Relaxed structures from a DFT study of In on Al's site in AlN (P63mc)

They can include metastable forms and reference structures, such as a clean host or a free molecule. Learned potentials proposed many of the starting structures, and made any amorphous part.

A periodic cell (Al79InN80), relaxed in HSE06:
160
Lattice="-12.419 0 0 6.2095 -5.3776 9.9362 -1.5524 13.4439 0" pbc="T T T"
Al -12.436 1.839 0
Al -9.299 1.838 0
Al -7.751 4.491 0.002
Al -4.66 4.476 0
Al -1.562 4.495 0
Al -9.306 7.157 0.002
Al -6.207 7.171 0.001
Al -3.117 7.158 0.002
Al -6.21 12.549 0.003
Al -3.147 12.54 -0.001
N -7.765 -0.9 1.899
N -4.658 -0.894 1.9
N -1.55 -0.899 1.9
N -9.318 1.793 1.9
N -6.212 1.788 1.896
N -3.103 1.79 1.897
N 0.003 1.795 1.901
N -10.868 4.482 1.896
N -7.76 4.482 1.901
N -4.657 4.478 1.899
N -1.554 4.483 1.897
N -9.313 7.166 1.9
N -6.208 7.17 1.9
N -3.108 7.167 1.9
N -0.001 7.174 1.896
N -10.866 9.861 1.897
N -7.762 9.859 1.898
N -4.658 9.861 1.899
N -1.554 9.861 1.897
N -10.867 -0.896 2.104
Al -10.868 0.922 2.538
Al -7.766 0.895 2.486
Al -4.657 0.897 2.484
Al -1.55 0.895 2.486
Al -9.315 3.589 2.483
Al -6.21 3.58 2.48
Al -3.103 3.583 2.481
Al -0.002 3.59 2.487
Al -10.869 6.274 2.481
Al -7.759 6.274 2.487
Al -4.66 6.271 2.486
Al -1.552 6.275 2.481
Al -9.314 8.961 2.481
Al -6.21 8.962 2.485
Al -3.107 8.961 2.481
Al -0.001 8.967 2.485
Al -10.846 11.638 2.537
Al -1.574 11.638 2.537
Al -7.76 11.653 2.485
Al -4.66 11.653 2.485
N -9.3 -1.802 4.421
N -6.209 -1.787 4.38
N -3.106 -1.787 4.38
N -0.016 -1.802 4.421
N -7.765 0.896 4.384
N -4.658 0.897 4.381
N -1.55 0.896 4.384
N 1.551 0.915 4.422
N -9.318 3.586 4.378
N -6.21 3.579 4.373
N -3.101 3.582 4.376
N -0.002 3.588 4.384
N -7.761 6.274 4.386
N -4.659 6.272 4.386
N -1.551 6.273 4.375
N 1.549 6.273 4.376
N -9.318 8.963 4.374
N -6.21 8.964 4.386
N -3.103 8.963 4.374
N -0.001 8.965 4.384
Al -7.756 -0.893 4.983
Al -4.658 -0.895 4.968
Al -1.56 -0.893 4.983
Al 1.551 -0.896 4.966
Al -9.311 1.799 4.983
Al -6.21 1.791 4.968
Al -3.104 1.791 4.967
Al -0.006 1.8 4.984
Al -7.762 4.474 4.956
Al -4.657 4.471 4.955
Al -1.554 4.483 4.967
Al 1.551 4.482 4.968
Al -9.321 7.172 4.955
Al -6.21 7.171 4.975
Al -3.1 7.172 4.955
Al -0.001 7.17 4.965
Al -7.769 9.864 4.957
Al -4.651 9.864 4.957
Al -1.555 9.851 4.984
Al 1.554 9.851 4.984
N -6.224 -3.574 6.846
N -3.091 -3.573 6.847
N -7.764 4.464 6.846
N -4.655 4.463 6.845
N -9.329 7.176 6.845
N -3.091 7.176 6.845
N 0.001 -3.59 6.877
N 3.103 -3.589 6.877
N -7.763 -0.89 6.874
N -4.657 -0.896 6.866
N -1.552 -0.891 6.874
N 1.551 -0.898 6.869
N -6.21 1.789 6.866
N -3.103 1.787 6.863
N -0.003 1.796 6.877
N 3.105 1.791 6.874
N -1.553 4.481 6.865
N 1.552 4.482 6.866
N -6.21 7.171 6.888
N -0.001 7.171 6.86
Al -6.21 3.584 7.445
Al -3.102 3.578 7.449
Al -7.792 6.256 7.413
Al -4.627 6.255 7.413
Al -1.548 6.275 7.449
Al 1.547 6.275 7.449
Al -6.21 9 7.414
Al -3.107 8.961 7.45
Al 3.106 8.962 7.45
Al -6.213 -1.786 7.453
Al -3.102 -1.786 7.454
Al 0 -1.793 7.452
Al 3.103 -1.791 7.451
Al -7.762 0.9 7.458
Al -4.657 0.897 7.452
Al -1.552 0.898 7.459
Al 1.55 0.894 7.452
Al -0.001 3.588 7.456
Al 3.101 3.581 7.454
Al 0 8.959 7.457
N -4.658 -4.291 9.283
N -6.224 -1.759 9.349
N -4.657 0.902 9.35
N -6.211 3.59 9.347
N -3.085 3.556 9.347
N -4.498 6.179 9.281
N 4.496 6.18 9.281
N -1.528 6.27 9.346
N 1.526 6.271 9.346
N -1.559 -4.484 9.352
N 1.552 -4.481 9.354
N 4.662 -4.482 9.352
N -3.091 -1.759 9.35
N 0 -1.796 9.352
N 3.103 -1.792 9.351
N -1.544 0.897 9.354
N 1.546 0.887 9.351
N 4.652 0.906 9.354
N 0.001 3.582 9.352
N 3.082 3.559 9.35
Al -0.001 -3.587 9.934
Al 3.104 -3.584 9.935
Al -4.659 -0.888 9.934
Al -6.211 1.795 9.935
Al -4.629 4.444 9.932
Al 4.627 4.445 9.934
Al -1.548 4.478 9.934
Al 1.546 4.48 9.935
In -6.21 7.172 9.935
Al -3.064 7.161 9.935

A periodic cell (Al79InN80), relaxed in DD-r2SCAN (23.6% exact exchange):
160
Lattice="-12.3744 0 0 6.1872 -5.3583 9.9012 -1.5468 13.3956 0" pbc="T T T"
Al -12.391 1.833 0
Al -9.266 1.832 -0.001
Al -7.723 4.475 0.002
Al -4.643 4.46 0
Al -1.556 4.479 0
Al -9.273 7.131 0.002
Al -6.185 7.145 0.001
Al -3.106 7.133 0.002
Al -6.188 12.504 0.003
N -7.737 -0.896 1.892
N -4.641 -0.891 1.893
N -1.545 -0.896 1.892
N -9.285 1.787 1.893
N -6.19 1.782 1.889
N -3.092 1.784 1.89
N 0.003 1.788 1.894
N -10.83 4.466 1.889
N -7.732 4.466 1.894
N -4.641 4.463 1.892
N -1.548 4.467 1.89
N -9.28 7.141 1.893
N -6.186 7.145 1.893
N -3.097 7.141 1.893
N -0.001 7.149 1.889
N -10.827 9.826 1.89
N -7.734 9.824 1.891
N -4.642 9.825 1.892
N -1.549 9.826 1.89
N -10.828 -0.893 2.094
Al -10.829 0.918 2.529
Al -7.738 0.892 2.477
Al -4.641 0.894 2.475
Al -1.544 0.892 2.477
Al -9.282 3.576 2.474
Al -6.188 3.568 2.471
Al -3.092 3.571 2.472
Al -0.002 3.577 2.477
Al -4.643 6.249 2.477
Al -10.83 6.252 2.472
Al -7.731 6.252 2.478
Al -1.547 6.253 2.472
Al -9.28 8.928 2.472
Al -6.187 8.93 2.476
Al -3.096 8.929 2.472
Al -0.001 8.935 2.476
Al -10.808 11.597 2.528
Al -7.732 11.611 2.476
Al -4.643 11.612 2.476
Al -1.568 11.597 2.528
N -9.266 -1.795 4.405
N -6.187 -1.781 4.364
N -3.095 -1.78 4.364
N -0.016 -1.795 4.405
N -7.737 0.893 4.368
N -4.641 0.894 4.366
N -1.545 0.893 4.368
N 1.545 0.911 4.405
N -9.284 3.573 4.363
N -6.188 3.567 4.357
N -3.09 3.569 4.361
N -0.002 3.575 4.368
N -4.643 6.25 4.37
N -7.733 6.252 4.371
N -1.545 6.251 4.36
N 1.543 6.25 4.36
N -9.284 8.931 4.358
N -6.188 8.931 4.37
N -3.092 8.931 4.359
N -0.001 8.933 4.368
Al 1.546 -0.893 4.948
Al -3.093 1.785 4.949
Al -7.734 4.458 4.938
Al -4.64 4.456 4.938
Al -1.548 4.467 4.949
Al 1.545 4.466 4.95
Al -9.287 7.146 4.938
Al -3.089 7.146 4.938
Al -0.001 7.145 4.947
Al -7.741 9.828 4.94
Al -4.635 9.829 4.94
Al -7.728 -0.889 4.965
Al -4.641 -0.891 4.951
Al -1.554 -0.889 4.965
Al -9.278 1.792 4.965
Al -6.188 1.784 4.95
Al -0.006 1.794 4.966
Al -6.187 7.145 4.958
Al -1.55 9.816 4.966
Al 1.548 9.816 4.966
N -6.202 -3.56 6.822
N -3.08 -3.56 6.823
N -7.735 -0.886 6.85
N -4.641 -0.893 6.842
N -1.546 -0.888 6.85
N 1.545 -0.894 6.844
N -6.187 1.783 6.841
N -3.092 1.781 6.839
N 3.094 1.785 6.849
N -7.737 4.448 6.821
N -4.638 4.447 6.82
N -1.548 4.465 6.84
N 1.546 4.466 6.841
N -0.001 7.145 6.835
N -9.295 7.151 6.82
N -3.08 7.15 6.82
N 0.001 -3.577 6.852
N 3.092 -3.576 6.852
N -0.003 1.79 6.852
N -6.187 7.145 6.865
Al -6.191 -1.779 7.426
Al -3.091 -1.779 7.427
Al 0 -1.787 7.425
Al 3.092 -1.785 7.425
Al -7.735 0.897 7.432
Al -4.64 0.894 7.425
Al -1.547 0.895 7.433
Al 1.544 0.891 7.425
Al -6.188 3.571 7.418
Al -3.091 3.565 7.423
Al -0.001 3.575 7.43
Al 3.089 3.568 7.427
Al -7.765 6.233 7.388
Al -4.61 6.232 7.387
Al -1.543 6.252 7.422
Al 1.541 6.253 7.422
Al -3.096 8.929 7.423
Al -0.001 8.927 7.431
Al 3.094 8.93 7.423
Al -6.188 8.969 7.388
N -4.642 -4.275 9.25
N -4.482 6.157 9.248
N 4.48 6.158 9.249
N -1.553 -4.468 9.318
N 1.547 -4.465 9.321
N 4.645 -4.466 9.319
N -6.202 -1.752 9.315
N -3.08 -1.752 9.317
N 0 -1.79 9.319
N 3.092 -1.785 9.318
N -4.641 0.899 9.317
N -1.539 0.894 9.321
N 1.541 0.884 9.318
N 4.635 0.902 9.321
N -3.074 3.544 9.314
N 3.071 3.546 9.317
N -6.188 3.577 9.314
N 0.001 3.569 9.319
N -1.522 6.248 9.313
N 1.521 6.249 9.313
Al -0.001 -3.574 9.899
Al 3.093 -3.571 9.899
Al -4.642 -0.884 9.898
Al -6.188 1.789 9.899
Al -4.612 4.429 9.897
Al 4.61 4.429 9.898
Al -1.542 4.462 9.898
Al 1.541 4.464 9.9
In -6.188 7.146 9.897
Al -3.053 7.135 9.9
Al 3.052 7.137 9.9

A periodic cell (Al79InN80), relaxed in r2SCAN:
160
Lattice="-12.4284 0 0 6.2142 -5.3816 9.9578 -1.5535 13.4541 0" pbc="T T T"
Al -12.446 1.841 0.001
Al -9.306 1.84 0.001
Al -3.108 1.795 -0.001
Al -7.757 4.495 0.003
Al -4.663 4.48 0.001
Al -1.563 4.499 0.001
Al -12.43 7.178 -0.001
Al -9.313 7.162 0.003
Al -6.212 7.176 0.001
Al -3.12 7.164 0.002
Al -4.667 9.865 -0.001
Al -9.28 12.549 0
Al -6.215 12.559 0.004
Al -3.15 12.55 0
N -7.77 -0.9 1.902
N -4.661 -0.895 1.902
N -1.552 -0.899 1.903
N -9.325 1.795 1.903
N -6.217 1.789 1.899
N -3.105 1.792 1.9
N 0.002 1.797 1.904
N -10.877 4.486 1.899
N -7.766 4.486 1.904
N -4.661 4.482 1.902
N -1.555 4.487 1.9
N -9.32 7.172 1.903
N -6.213 7.176 1.903
N -3.111 7.172 1.903
N -0.001 7.18 1.899
N -10.874 9.868 1.9
N -7.767 9.867 1.901
N -4.662 9.868 1.902
N -1.556 9.869 1.901
N -10.875 -0.897 2.111
Al -10.876 0.923 2.544
Al -7.772 0.896 2.492
Al -4.661 0.898 2.49
Al -1.551 0.896 2.492
Al -9.323 3.592 2.49
Al -6.215 3.583 2.486
Al -3.106 3.586 2.487
Al -0.002 3.593 2.493
Al -10.877 6.279 2.487
Al -7.765 6.279 2.493
Al -4.663 6.276 2.492
Al -1.553 6.28 2.487
Al -9.321 8.967 2.487
Al -6.214 8.969 2.491
Al -3.11 8.967 2.487
Al -0.001 8.973 2.492
Al -10.854 11.647 2.543
Al -1.576 11.647 2.543
Al -7.766 11.662 2.491
Al -4.664 11.662 2.492
N -9.307 -1.803 4.429
N -6.214 -1.788 4.388
N -3.109 -1.788 4.388
N -0.016 -1.803 4.429
N -7.771 0.897 4.393
N -4.661 0.898 4.39
N -1.551 0.897 4.393
N 1.552 0.916 4.43
N -9.325 3.589 4.387
N -6.215 3.582 4.381
N -3.104 3.585 4.385
N -0.002 3.591 4.392
N -7.767 6.279 4.394
N -4.663 6.277 4.394
N -1.552 6.278 4.384
N 1.55 6.278 4.384
N -9.325 8.97 4.382
N -6.215 8.97 4.394
N -3.106 8.97 4.382
N -0.001 8.972 4.392
Al -7.762 -0.893 4.994
Al -4.661 -0.895 4.98
Al -1.561 -0.893 4.994
Al 1.552 -0.897 4.978
Al -9.318 1.8 4.994
Al -6.215 1.792 4.979
Al -3.107 1.793 4.978
Al -0.006 1.802 4.996
Al -7.768 4.478 4.967
Al -4.661 4.475 4.967
Al -1.555 4.487 4.978
Al 1.552 4.486 4.979
Al -9.328 7.178 4.967
Al -6.214 7.176 4.987
Al -3.103 7.177 4.967
Al -0.001 7.176 4.976
Al -7.775 9.871 4.969
Al -4.655 9.872 4.969
Al -1.557 9.858 4.995
Al 1.555 9.859 4.995
N -6.229 -3.576 6.86
N -3.094 -3.576 6.86
N 0.001 -3.592 6.89
N 3.105 -3.591 6.89
N -7.769 -0.89 6.888
N -4.661 -0.897 6.88
N -1.553 -0.892 6.888
N 1.552 -0.898 6.882
N -6.214 1.791 6.879
N -3.105 1.789 6.877
N -0.003 1.798 6.89
N 3.107 1.793 6.887
N -7.77 4.467 6.859
N -4.658 4.466 6.858
N -1.554 4.485 6.879
N 1.553 4.485 6.879
N -9.336 7.182 6.858
N -6.214 7.177 6.902
N -3.094 7.181 6.858
N -0.001 7.177 6.873
Al -7.799 6.26 7.43
Al -4.631 6.259 7.429
Al -6.215 9.007 7.431
Al -6.218 -1.787 7.47
Al -3.104 -1.787 7.471
Al 0 -1.794 7.468
Al 3.105 -1.793 7.468
Al -7.769 0.901 7.475
Al -4.66 0.898 7.469
Al -1.553 0.899 7.476
Al 1.551 0.895 7.469
Al -6.215 3.587 7.461
Al -3.104 3.58 7.466
Al -0.001 3.59 7.473
Al 3.103 3.584 7.47
Al -1.55 6.28 7.465
Al 1.548 6.28 7.466
Al -3.109 8.968 7.466
Al 0 8.966 7.474
Al 3.108 8.969 7.466
N -4.662 -4.289 9.3
N -4.498 6.182 9.298
N 4.496 6.183 9.299
N -1.56 -4.487 9.37
N 1.553 -4.485 9.373
N 4.665 -4.485 9.371
N -6.229 -1.76 9.368
N -3.094 -1.76 9.369
N 0 -1.797 9.371
N 3.106 -1.793 9.37
N -4.661 0.903 9.369
N -1.545 0.898 9.373
N 1.547 0.888 9.37
N 4.656 0.906 9.373
N -6.215 3.592 9.366
N -3.087 3.559 9.366
N 0.001 3.585 9.371
N 3.084 3.562 9.369
N -1.529 6.275 9.365
N 1.527 6.276 9.365
Al -0.001 -3.589 9.957
Al -4.662 -0.888 9.956
Al -4.632 4.447 9.955
Al 4.631 4.448 9.956
Al -1.549 4.481 9.956
In -6.215 7.178 9.956
